Relaxed surfaces of In2IrO6 (P42/mnm)

Miller indices refer to the conventional cell with roughly a = 4.8 Å, c = 9.9 Å. A slab's termination, or an adsorbate's site, needn't be the most stable one. Unless it was free, the lattice is the bulk crystal's, which may come from another functional.

A (116) slab (32 In, 16 Ir and 96 O atoms), relaxed in r2SCAN:
144
Lattice="6.7047 0 0 0 22.3844 0 0 0 26.735" pbc="T T F"
O 0 5.335 6.783
O 0 14.651 7.346
O 0 21.658 7.28
O 1.931 8.803 7.969
O 4.774 8.803 7.969
O 1.711 16.603 7.966
O 4.994 16.603 7.966
In 0 8.935 8.18
O 3.352 12.6 8.168
In 0 12.854 8.326
Ir 0 16.299 8.302
Ir 0 4.917 8.426
In 0 0.852 8.518
In 0 20.091 8.49
O 2.02 1.46 8.598
O 4.684 1.46 8.598
O 3.352 19.268 8.608
O 3.352 3.79 8.828
O 0 3.22 8.949
O 0 10.953 9.032
O 0 18.185 9.092
In 3.352 9.305 9.388
O 1.209 5.84 9.537
O 5.495 5.84 9.537
In 3.352 17.438 9.482
Ir 3.352 13.57 9.626
Ir 3.352 2.113 9.702
O 1.438 13.583 9.659
O 5.266 13.583 9.659
In 3.352 5.564 9.852
In 3.352 20.837 9.885
O 0 15.969 10.121
O 1.243 20.911 10.061
O 5.462 20.911 10.061
O 0 8.595 10.338
O 3.352 15.412 10.27
O 0 0.807 10.625
O 3.352 7.572 10.622
O 3.352 0.433 10.697
O 1.946 10.398 10.829
O 4.758 10.398 10.829
Ir 0 10.387 10.957
O 2.09 2.841 11.065
O 4.615 2.841 11.065
In 0 6.629 11.207
In 0 14.106 11.21
In 0 17.887 11.216
O 2.111 17.922 11.264
O 4.594 17.922 11.264
In 0 2.776 11.375
O 3.352 13.084 11.452
Ir 0 21.507 11.465
O 0 12.119 11.792
O 3.352 5.454 11.939
O 3.352 20.263 11.971
O 0 4.746 12.212
O 0 19.821 12.211
In 3.352 11.051 12.323
In 3.352 15.002 12.452
O 1.466 7.327 12.593
Ir 3.352 7.292 12.581
O 5.238 7.327 12.593
Ir 3.352 18.536 12.645
In 3.352 3.503 12.695
O 1.265 14.93 12.684
O 5.439 14.93 12.684
O 0 9.878 12.83
O 1.241 22.18 12.807
O 5.464 22.18 12.807
In 3.352 22.312 12.782
O 3.352 9.132 13.247
O 0 17.199 13.274
O 0 2.531 13.488
O 3.352 16.848 13.461
O 3.352 1.784 13.903
O 2.111 11.867 13.927
O 4.593 11.867 13.927
In 0 8.16 14.039
In 0 11.734 13.952
O 2.087 19.117 14.05
O 4.618 19.117 14.05
O 1.886 4.336 14.141
O 4.819 4.336 14.141
Ir 0 15.51 14.09
Ir 0 4.37 14.153
In 0 19.045 14.282
In 0 0.611 14.411
O 3.352 6.916 14.522
O 3.352 14.225 14.523
O 0 6.209 14.795
O 0 13.784 14.763
O 3.352 21.928 14.942
Ir 3.352 12.54 15.269
O 0 20.963 15.283
In 3.352 8.885 15.359
In 3.352 5.034 15.527
O 1.241 16.125 15.47
O 5.463 16.125 15.47
In 3.352 16.159 15.518
In 3.352 19.94 15.525
O 1.262 8.821 15.669
O 5.443 8.821 15.669
Ir 3.352 1.276 15.777
O 1.406 1.265 15.905
O 5.299 1.265 15.905
O 0 11.23 16.037
O 0 4.091 16.112
O 3.352 10.855 16.109
O 3.352 3.068 16.396
O 0 18.635 16.464
O 3.352 18.078 16.613
O 2.11 13.136 16.673
O 4.595 13.136 16.673
In 0 13.21 16.849
In 0 6.099 16.882
Ir 0 9.55 17.032
Ir 0 20.476 17.109
O 1.914 20.464 17.076
O 4.791 20.464 17.076
O 2.143 5.823 17.197
O 4.562 5.823 17.197
In 0 2.357 17.346
In 0 16.608 17.252
O 3.352 15.861 17.643
O 3.352 0.71 17.703
O 3.352 8.442 17.783
O 0 7.872 17.906
O 1.332 10.202 18.136
O 5.373 10.202 18.136
O 0 14.779 18.127
In 3.352 10.81 18.216
In 3.352 13.955 18.244
Ir 3.352 6.746 18.308
Ir 3.352 17.748 18.433
In 3.352 21.193 18.409
In 3.352 2.727 18.554
O 0 21.446 18.567
O 1.422 2.86 18.765
O 5.283 2.86 18.765
O 1.642 17.444 18.768
O 5.063 17.444 18.768
O 3.352 19.396 19.389
O 3.352 12.388 19.454
O 3.352 6.329 19.951

A (111) slab (32 In, 16 Ir and 96 O atoms), relaxed in r2SCAN with the first 58 atoms held:
144
Lattice="6.7047 0 0 0 20.7679 0 0 0 27.9139" pbc="T T F"
In 0 0.921 11.576
O 2.099 1.07 11.627
O 4.605 1.07 11.627
In 3.352 11.305 11.576
O 1.253 11.454 11.627
O 5.452 11.454 11.627
O 0 6.124 12.027
O 3.352 16.508 12.027
Ir 3.352 2.487 12.11
Ir 0 12.871 12.11
O 3.352 9.234 12.194
O 0 19.618 12.194
O 2.099 3.904 12.594
O 4.605 3.904 12.594
In 0 4.053 12.645
O 1.253 14.288 12.594
O 5.452 14.288 12.594
In 3.352 14.437 12.645
O 0 8.961 12.994
O 3.352 19.345 12.994
In 3.352 5.574 13.163
In 0 15.958 13.163
O 0 2.008 13.515
O 3.352 12.392 13.515
Ir 0 7.138 13.697
O 1.869 7.138 13.697
O 4.836 7.138 13.697
O 1.484 17.522 13.697
Ir 3.352 17.522 13.697
O 5.221 17.522 13.697
O 3.352 1.884 13.878
O 0 12.268 13.878
In 3.352 8.702 14.23
In 0 19.086 14.23
O 0 5.315 14.399
O 3.352 15.699 14.399
In 0 10.223 14.749
In 3.352 20.607 14.749
O 2.099 10.372 14.8
O 4.605 10.372 14.8
O 1.253 20.756 14.8
O 5.452 20.756 14.8
O 3.352 5.042 15.199
O 0 15.426 15.199
Ir 0 1.405 15.283
Ir 3.352 11.789 15.283
O 0 8.152 15.367
O 3.352 18.536 15.367
O 1.253 2.822 15.766
O 5.452 2.822 15.766
In 3.352 2.971 15.817
O 2.099 13.206 15.766
O 4.605 13.206 15.766
In 0 13.355 15.817
O 3.352 7.879 16.167
O 0 18.263 16.167
In 0 4.492 16.336
In 3.352 14.876 16.336
O 0.153 4.439 7.082
O 3.506 14.822 7.082
O 0.527 2.007 8.02
O 3.879 12.39 8.02
O 4.84 2.923 8.28
O 1.488 13.306 8.281
Ir 6.439 3.806 8.627
Ir 3.087 14.189 8.627
In 5.401 0.939 8.653
In 2.049 11.323 8.653
O 3.398 7.346 8.858
O 0.045 17.73 8.858
O 3.511 0.229 9.016
O 0.159 10.612 9.016
In 2.016 1.613 9.334
O 1.279 5.116 9.288
O 5.381 5.296 9.313
In 5.369 11.997 9.334
O 4.631 15.5 9.288
O 2.029 15.679 9.313
In 3.317 5.099 9.606
In 6.669 15.483 9.606
O 3.463 10.17 9.704
O 0.111 20.554 9.704
In 0.099 6.702 10.05
In 3.451 17.086 10.05
O 3.199 3.083 10.268
O 1.464 8.306 10.339
O 6.551 13.467 10.268
O 4.816 18.69 10.339
O 0.022 2.929 10.424
Ir 3.419 8.252 10.431
O 5.357 8.29 10.391
O 3.374 13.313 10.424
Ir 0.067 18.636 10.431
O 2.005 18.675 10.391
In 0.08 9.741 11.074
In 3.433 20.125 11.074
O 3.36 6.482 11.232
O 0.008 16.866 11.232
O 3.352 0.89 16.81
O 0.001 11.274 16.81
O 1.42 6.034 16.905
Ir 3.353 6.038 16.931
O 5.285 6.035 16.906
Ir 0 16.422 16.931
O 1.932 16.418 16.906
O 4.772 16.419 16.905
O -0.001 0.755 17.136
O 3.351 11.139 17.136
In 0 7.568 17.462
In 3.352 17.951 17.462
O 3.353 4.22 17.608
O 6.704 14.604 17.608
In 3.352 9.126 17.774
In 0 19.51 17.774
O 1.281 9.215 18.087
O 5.423 9.215 18.086
O 2.071 19.599 18.086
O 4.634 19.599 18.087
O 0 3.907 18.369
O 3.353 14.292 18.369
O 3.352 6.971 18.498
O -0.001 17.355 18.498
Ir 3.353 0.281 18.593
Ir 6.704 10.665 18.593
In 0 1.862 18.899
In 3.351 12.246 18.899
O 2.091 1.732 19.07
O 4.613 1.731 19.071
O 1.26 12.116 19.071
O 5.443 12.115 19.07
O 0 6.41 19.433
O 3.351 16.794 19.433
In 3.352 3.455 19.546
In 6.703 13.839 19.546
Ir 0 4.711 20.074
Ir 3.351 15.096 20.074
O 6.701 10.106 20.221
O 3.353 20.49 20.221
O 1.825 4.708 20.347
O 4.88 4.709 20.347
O 1.526 15.092 20.346
O 5.176 15.093 20.348
O 0 2.96 20.721
O 3.351 13.344 20.721

A (110) slab (16 In, 8 Ir and 48 O atoms), relaxed in RPBE:
72
Lattice="6.8578 0 0 0 9.9848 0 0 0 28.4253" pbc="T T F"
O 3.429 4.992 7.161
O 0 1.477 7.758
O 0 8.508 7.758
O 2.035 0 8.828
O 4.823 0 8.828
Ir 0 0 8.873
O 2.134 3.435 8.918
O 4.724 3.435 8.918
Ir 3.429 4.992 8.904
O 2.134 6.55 8.918
O 4.724 6.55 8.918
In 3.429 1.652 9.136
In 3.429 8.333 9.136
In 0 3.216 9.271
In 0 6.769 9.271
O 0 1.409 10.343
O 0 8.576 10.343
O 0 4.992 10.489
O 3.429 4.992 10.795
O 3.429 1.533 11.262
O 3.429 8.451 11.262
O 1.275 3.477 12.429
O 5.583 3.477 12.429
O 1.275 6.508 12.429
O 5.583 6.508 12.429
O 1.533 0 12.517
Ir 3.429 0 12.53
O 5.325 0 12.517
In 0 1.667 12.486
In 3.429 3.323 12.519
Ir 0 4.992 12.487
In 3.429 6.662 12.519
In 0 8.318 12.486
O 3.429 1.522 13.793
O 3.429 8.463 13.793
O 3.429 4.992 14.02
O 0 4.992 14.406
O 0 1.522 14.632
O 0 8.463 14.632
Ir 0 0 15.895
O 1.896 0 15.908
O 4.962 0 15.908
In 3.429 1.667 15.939
In 0 3.323 15.906
Ir 3.429 4.992 15.938
In 0 6.662 15.906
In 3.429 8.318 15.939
O 2.154 3.477 15.997
O 4.704 3.477 15.997
O 2.154 6.508 15.997
O 4.704 6.508 15.997
O 0 1.533 17.163
O 0 8.451 17.163
O 0 4.992 17.63
O 3.429 4.992 17.937
O 3.429 1.409 18.082
O 3.429 8.576 18.082
In 3.429 3.216 19.154
In 3.429 6.769 19.154
In 0 1.652 19.29
In 0 8.333 19.29
O 1.295 3.435 19.508
O 5.562 3.435 19.508
Ir 0 4.992 19.521
O 1.295 6.55 19.508
O 5.562 6.55 19.508
O 1.394 0 19.597
Ir 3.429 0 19.553
O 5.464 0 19.597
O 3.429 1.477 20.667
O 3.429 8.508 20.667
O 0 4.992 21.264

A (110) slab with N added as an adsorbate (16 In, 8 Ir, 1 N and 48 O atoms, net moment 2.9 μB), relaxed in RPBE with the first 55 atoms held:
73
Lattice="6.8578 0 0 0 9.9848 0 0 0 28.4253" pbc="T T F"
O 3.429 4.992 5.911
O 0 1.477 6.508
O 0 8.508 6.508
Ir 0 0 7.623
O 2.035 0 7.578
O 4.823 0 7.578
O 2.134 3.435 7.668
O 4.724 3.435 7.668
Ir 3.429 4.992 7.654
O 2.134 6.55 7.668
O 4.724 6.55 7.668
In 3.429 1.652 7.886
In 3.429 8.333 7.886
In 0 3.216 8.021
In 0 6.769 8.021
O 0 1.409 9.093
O 0 8.576 9.093
O 0 4.992 9.239
O 3.429 4.992 9.545
O 3.429 1.533 10.012
O 3.429 8.451 10.012
In 0 1.667 11.236
O 1.275 3.477 11.179
O 5.583 3.477 11.179
Ir 0 4.992 11.237
O 1.275 6.508 11.179
O 5.583 6.508 11.179
In 0 8.318 11.236
O 1.533 0 11.267
Ir 3.429 0 11.28
O 5.325 0 11.267
In 3.429 3.323 11.269
In 3.429 6.662 11.269
O 3.429 1.522 12.543
O 3.429 8.463 12.543
O 3.429 4.992 12.77
O 0 4.992 13.156
O 0 1.522 13.382
O 0 8.463 13.382
Ir 0 0 14.645
O 1.896 0 14.658
O 4.962 0 14.658
In 3.429 1.667 14.689
In 0 3.323 14.656
O 2.154 3.477 14.747
O 4.704 3.477 14.747
Ir 3.429 4.992 14.688
O 2.154 6.508 14.747
O 4.704 6.508 14.747
In 0 6.662 14.656
In 3.429 8.318 14.689
O 0 1.533 15.913
O 0 8.451 15.913
O 0 4.992 16.38
O 3.429 4.992 16.687
O 3.429 1.394 16.879
O 3.429 8.591 16.879
In 3.429 3.233 17.922
In 3.429 6.751 17.922
In 0 1.66 18.035
In 0 8.325 18.035
O 1.293 3.443 18.242
O 5.564 3.443 18.242
O 1.293 6.542 18.242
O 5.564 6.542 18.242
O 1.399 0 18.273
Ir 3.429 0 18.311
O 5.459 0 18.273
Ir 0 4.992 18.269
O 3.429 1.657 19.551
O 3.429 8.328 19.551
O 0 4.992 20.012
N 3.429 0 20.115

A (110) slab with N added as an adsorbate (16 In, 8 Ir, 1 N and 48 O atoms, net moment 2.2 μB), relaxed in RPBE with the first 55 atoms held:
73
Lattice="6.8578 0 0 0 9.9848 0 0 0 28.4253" pbc="T T F"
O 3.429 4.992 5.911
O 0 1.477 6.508
O 0 8.508 6.508
Ir 0 0 7.623
O 2.035 0 7.578
O 4.823 0 7.578
O 2.134 3.435 7.668
O 4.724 3.435 7.668
Ir 3.429 4.992 7.654
O 2.134 6.55 7.668
O 4.724 6.55 7.668
In 3.429 1.652 7.886
In 3.429 8.333 7.886
In 0 3.216 8.021
In 0 6.769 8.021
O 0 1.409 9.093
O 0 8.576 9.093
O 0 4.992 9.239
O 3.429 4.992 9.545
O 3.429 1.533 10.012
O 3.429 8.451 10.012
In 0 1.667 11.236
O 1.275 3.477 11.179
O 5.583 3.477 11.179
Ir 0 4.992 11.237
O 1.275 6.508 11.179
O 5.583 6.508 11.179
In 0 8.318 11.236
O 1.533 0 11.267
Ir 3.429 0 11.28
O 5.325 0 11.267
In 3.429 3.323 11.269
In 3.429 6.662 11.269
O 3.429 1.522 12.543
O 3.429 8.463 12.543
O 3.429 4.992 12.77
O 0 4.992 13.156
O 0 1.522 13.382
O 0 8.463 13.382
Ir 0 0 14.645
O 1.896 0 14.658
O 4.962 0 14.658
In 3.429 1.667 14.689
In 0 3.323 14.656
O 2.154 3.477 14.747
O 4.704 3.477 14.747
Ir 3.429 4.992 14.688
O 2.154 6.508 14.747
O 4.704 6.508 14.747
In 0 6.662 14.656
In 3.429 8.318 14.689
O 0 1.533 15.913
O 0 8.451 15.913
O 0 4.992 16.38
O 3.429 4.992 16.687
O 3.429 1.393 16.932
O 3.429 8.652 16.963
In 3.429 6.746 17.718
In 0 1.741 18.04
In 3.429 3.282 17.968
In 0 8.411 18.013
O 1.288 3.518 18.289
O 5.57 3.518 18.289
Ir 0 5.055 18.28
O 1.338 6.662 18.279
O 5.52 6.662 18.279
O 1.368 0.099 18.404
Ir 3.429 0.139 18.398
O 5.49 0.099 18.404
O 3.429 1.748 19.487
N 3.429 9.174 19.907
O 0 5.131 20.031
O 3.429 8.787 21.001

A (110) slab with OH added as an adsorbate (1 H, 16 In, 8 Ir and 49 O atoms, net moment 1.1 μB), relaxed in r2SCAN with the first 36 atoms held:
74
Lattice="6.7047 0 0 0 9.8281 0 0 0 28.1317" pbc="T T F"
O 3.352 4.914 5.924
O 0 1.468 6.51
O 0 8.36 6.51
Ir 0 0 7.6
O 1.996 0 7.575
O 4.709 0 7.575
Ir 3.352 4.914 7.642
O 2.082 3.371 7.656
O 4.623 3.371 7.656
O 2.082 6.457 7.656
O 4.623 6.457 7.656
In 3.352 1.627 7.855
In 3.352 8.201 7.855
In 0 3.162 7.989
In 0 6.666 7.989
O 0 1.387 9.053
O 0 4.914 9.14
O 0 8.441 9.053
O 3.352 4.914 9.512
O 3.352 1.515 9.936
O 3.352 8.313 9.936
In 0 1.643 11.13
O 1.252 3.421 11.059
O 5.453 3.421 11.059
Ir 0 4.914 11.117
O 1.252 6.407 11.059
O 5.453 6.407 11.059
In 0 8.186 11.13
O 1.489 0 11.176
Ir 3.352 0 11.18
O 5.216 0 11.176
In 3.352 3.286 11.163
In 3.352 6.542 11.163
O 3.352 1.517 12.416
O 3.352 8.311 12.416
O 3.352 4.914 12.601
O 0.004 4.914 13.014
O 0.008 1.517 13.2
O 0.008 8.311 13.2
O 4.832 0 14.446
Ir 6.699 0 14.427
O 1.863 0 14.478
In 0.005 3.282 14.451
O 2.106 3.415 14.5
O 4.606 3.417 14.492
Ir 3.356 4.914 14.504
O 2.106 6.413 14.5
O 4.606 6.411 14.492
In 0.005 6.546 14.451
In 3.354 1.647 14.551
In 3.354 8.181 14.551
O 6.68 1.508 15.662
O 6.68 8.32 15.662
O 6.676 4.914 16.017
O 3.367 4.914 16.352
O 3.377 1.454 16.656
O 3.377 8.374 16.656
In 6.683 1.615 17.731
In 6.683 8.213 17.731
O 1.213 3.352 17.77
O 1.213 6.476 17.77
In 3.321 3.24 17.872
O 5.444 3.395 17.88
Ir 6.678 4.914 17.887
O 5.444 6.434 17.88
In 3.321 6.588 17.872
O 1.35 0 18.02
Ir 3.341 0 18.046
O 5.342 0 18.079
O 3.324 1.432 19.183
O 3.305 4.914 19.21
O 3.324 8.396 19.183
O 0.171 4.914 19.591
H 2.545 4.914 19.804

A (110) slab (16 In, 8 Ir and 48 O atoms, net moment 0.3 μB), relaxed in HSE06+D4 with the first 36 atoms held:
72
Lattice="6.7047 0 0 0 9.8281 0 0 0 28.1317" pbc="T T F"
O 3.352 4.914 5.924
O 0 1.468 6.51
O 0 8.36 6.51
Ir 0 0 7.6
O 1.996 0 7.575
O 4.709 0 7.575
Ir 3.352 4.914 7.642
O 2.082 3.371 7.656
O 4.623 3.371 7.656
O 2.082 6.457 7.656
O 4.623 6.457 7.656
In 3.352 1.627 7.855
In 3.352 8.201 7.855
In 0 3.162 7.989
In 0 6.666 7.989
O 0 1.387 9.053
O 0 4.914 9.14
O 0 8.441 9.053
O 3.352 4.914 9.512
O 3.352 1.515 9.936
O 3.352 8.313 9.936
In 0 1.643 11.13
O 1.252 3.421 11.059
O 5.453 3.421 11.059
Ir 0 4.914 11.117
O 1.252 6.407 11.059
O 5.453 6.407 11.059
In 0 8.186 11.13
O 1.489 0 11.176
Ir 3.352 0 11.18
O 5.216 0 11.176
In 3.352 3.286 11.163
In 3.352 6.542 11.163
O 3.352 1.517 12.416
O 3.352 8.311 12.416
O 3.352 4.914 12.601
O 0 4.914 13.015
O 0 1.52 13.201
O 0 8.308 13.201
Ir 0 0 14.416
O 1.838 0 14.417
O 4.866 0 14.417
In 0 3.296 14.444
In 0 6.532 14.444
In 3.352 1.642 14.471
O 2.116 3.465 14.524
O 4.588 3.465 14.524
Ir 3.352 4.914 14.492
O 2.116 6.363 14.524
O 4.588 6.363 14.524
In 3.352 8.186 14.471
O 0 1.516 15.631
O 0 8.312 15.631
O 0 4.914 15.999
O 3.352 4.914 16.447
O 3.352 1.412 16.507
O 3.352 8.416 16.507
In 3.352 3.163 17.594
In 3.352 6.665 17.594
In 0 1.63 17.704
In 0 8.198 17.704
O 1.358 0 17.945
Ir 3.352 0 17.939
O 5.347 0 17.945
O 1.273 3.365 17.878
O 5.431 3.365 17.878
Ir 0 4.914 17.888
O 1.273 6.463 17.878
O 5.431 6.463 17.878
O 3.352 1.43 19.043
O 3.352 8.398 19.043
O 0 4.914 19.595

A (110) slab with OH added as an adsorbate (1 H, 16 In, 8 Ir and 49 O atoms, net moment 1 μB), relaxed in HSE06+D4 with the first 36 atoms held:
74
Lattice="6.7047 0 0 0 9.8281 0 0 0 28.1317" pbc="T T F"
O 3.352 4.914 5.924
O 0 1.468 6.51
O 0 8.36 6.51
Ir 0 0 7.6
O 1.996 0 7.575
O 4.709 0 7.575
Ir 3.352 4.914 7.642
O 2.082 3.371 7.656
O 4.623 3.371 7.656
O 2.082 6.457 7.656
O 4.623 6.457 7.656
In 3.352 1.627 7.855
In 3.352 8.201 7.855
In 0 3.162 7.989
In 0 6.666 7.989
O 0 1.387 9.053
O 0 4.914 9.14
O 0 8.441 9.053
O 3.352 4.914 9.512
O 3.352 1.515 9.936
O 3.352 8.313 9.936
In 0 1.643 11.13
O 1.252 3.421 11.059
O 5.453 3.421 11.059
Ir 0 4.914 11.117
O 1.252 6.407 11.059
O 5.453 6.407 11.059
In 0 8.186 11.13
O 1.489 0 11.176
Ir 3.352 0 11.18
O 5.216 0 11.176
In 3.352 3.286 11.163
In 3.352 6.542 11.163
O 3.352 1.517 12.416
O 3.352 8.311 12.416
O 3.352 4.914 12.601
O 0 4.914 13.001
O 6.702 1.503 13.178
O 6.702 8.325 13.178
O 1.829 0 14.447
O 4.855 0 14.429
Ir 6.698 0 14.397
In 0.01 3.269 14.384
In 0.01 6.559 14.384
In 3.359 1.663 14.526
O 2.11 3.423 14.461
O 4.609 3.435 14.479
Ir 3.357 4.914 14.473
O 2.11 6.405 14.461
O 4.609 6.393 14.479
In 3.359 8.165 14.526
O 6.68 1.518 15.606
O 6.68 8.31 15.606
O 0.001 4.914 16.013
O 3.331 4.914 16.295
O 3.353 1.467 16.601
O 3.353 8.361 16.601
In 6.672 1.608 17.658
In 6.672 8.22 17.658
In 3.289 3.232 17.798
O 1.177 3.353 17.757
O 5.421 3.411 17.793
Ir 6.638 4.914 17.827
O 5.421 6.417 17.793
O 1.177 6.475 17.757
In 3.289 6.596 17.798
O 1.336 0 17.953
Ir 3.328 0 17.979
O 5.333 0 17.99
O 3.321 1.414 19.109
O 3.308 4.914 19.12
O 3.321 8.414 19.109
O 0.107 4.914 19.503
H 2.574 4.914 19.74

A (110) slab (24 In, 12 Ir and 72 O atoms), relaxed in r2SCAN+rVV10 with the first 42 atoms held:
108
Lattice="6.6797 0 0 0 9.8198 0 0 0 34.7663" pbc="T T F"
O 3.34 1.499 13.623
O 3.34 8.321 13.623
O 3.34 4.91 13.849
O 0 4.91 14.239
O 0 1.499 14.464
O 0 8.321 14.464
Ir 0 0 15.714
O 1.865 0 15.714
O 4.814 0 15.714
In 3.34 1.651 15.714
In 0 3.257 15.714
O 2.091 3.413 15.714
O 4.589 3.413 15.714
Ir 3.34 4.91 15.714
O 2.091 6.407 15.714
O 4.589 6.407 15.714
In 0 6.563 15.714
In 3.34 8.168 15.714
O 0 1.499 16.963
O 0 8.321 16.963
O 0 4.91 17.188
O 3.34 4.91 17.578
O 3.34 1.499 17.804
O 3.34 8.321 17.804
O 1.474 0 19.053
Ir 3.34 0 19.053
O 5.205 0 19.053
In 0 1.651 19.053
In 3.34 3.257 19.053
O 1.249 3.413 19.053
O 5.431 3.413 19.053
Ir 0 4.91 19.053
O 1.249 6.407 19.053
O 5.431 6.407 19.053
In 3.34 6.563 19.053
In 0 8.168 19.053
O 3.34 1.499 20.302
O 3.34 8.321 20.302
O 3.34 4.91 20.527
O 0 4.91 20.918
O 0 1.499 21.143
O 0 8.321 21.143
O 3.34 4.91 7.172
O 0 1.472 7.756
O 0 8.348 7.756
Ir 0 0 8.842
O 1.989 0 8.807
O 4.69 0 8.807
O 2.071 3.371 8.906
O 4.608 3.371 8.906
Ir 3.34 4.91 8.89
O 2.071 6.449 8.906
O 4.608 6.449 8.906
In 3.34 1.626 9.074
In 3.34 8.194 9.074
In 0 3.157 9.247
In 0 6.663 9.247
O 0 1.377 10.296
O 0 8.442 10.296
O 0 4.91 10.398
O 3.34 4.91 10.763
O 3.34 1.51 11.147
O 3.34 8.309 11.147
O 1.25 3.406 12.299
O 5.429 3.406 12.299
O 1.25 6.414 12.299
O 5.429 6.414 12.299
O 1.479 0 12.396
Ir 3.34 0 12.388
O 5.201 0 12.396
In 0 1.64 12.378
In 3.34 3.272 12.374
Ir 0 4.91 12.365
In 3.34 6.548 12.374
In 0 8.18 12.378
Ir 0 0 22.378
O 1.861 0 22.371
O 4.818 0 22.371
In 3.34 1.64 22.388
In 0 3.272 22.393
Ir 3.34 4.91 22.401
In 0 6.548 22.393
In 3.34 8.18 22.388
O 2.09 3.406 22.467
O 4.59 3.406 22.467
O 2.09 6.413 22.467
O 4.59 6.413 22.467
O 0 1.51 23.62
O 0 8.309 23.62
O 0 4.91 24.002
O 3.34 4.91 24.368
O 3.34 1.377 24.47
O 3.34 8.442 24.47
In 3.34 3.157 25.52
In 3.34 6.663 25.52
In 0 1.626 25.692
In 0 8.193 25.692
Ir 3.34 0 25.924
O 1.268 3.37 25.86
O 5.411 3.37 25.86
Ir 0 4.91 25.876
O 1.268 6.449 25.86
O 5.411 6.449 25.86
O 1.35 0 25.959
O 5.329 0 25.959
O 3.34 1.471 27.01
O 3.34 8.348 27.01
O 0 4.91 27.594
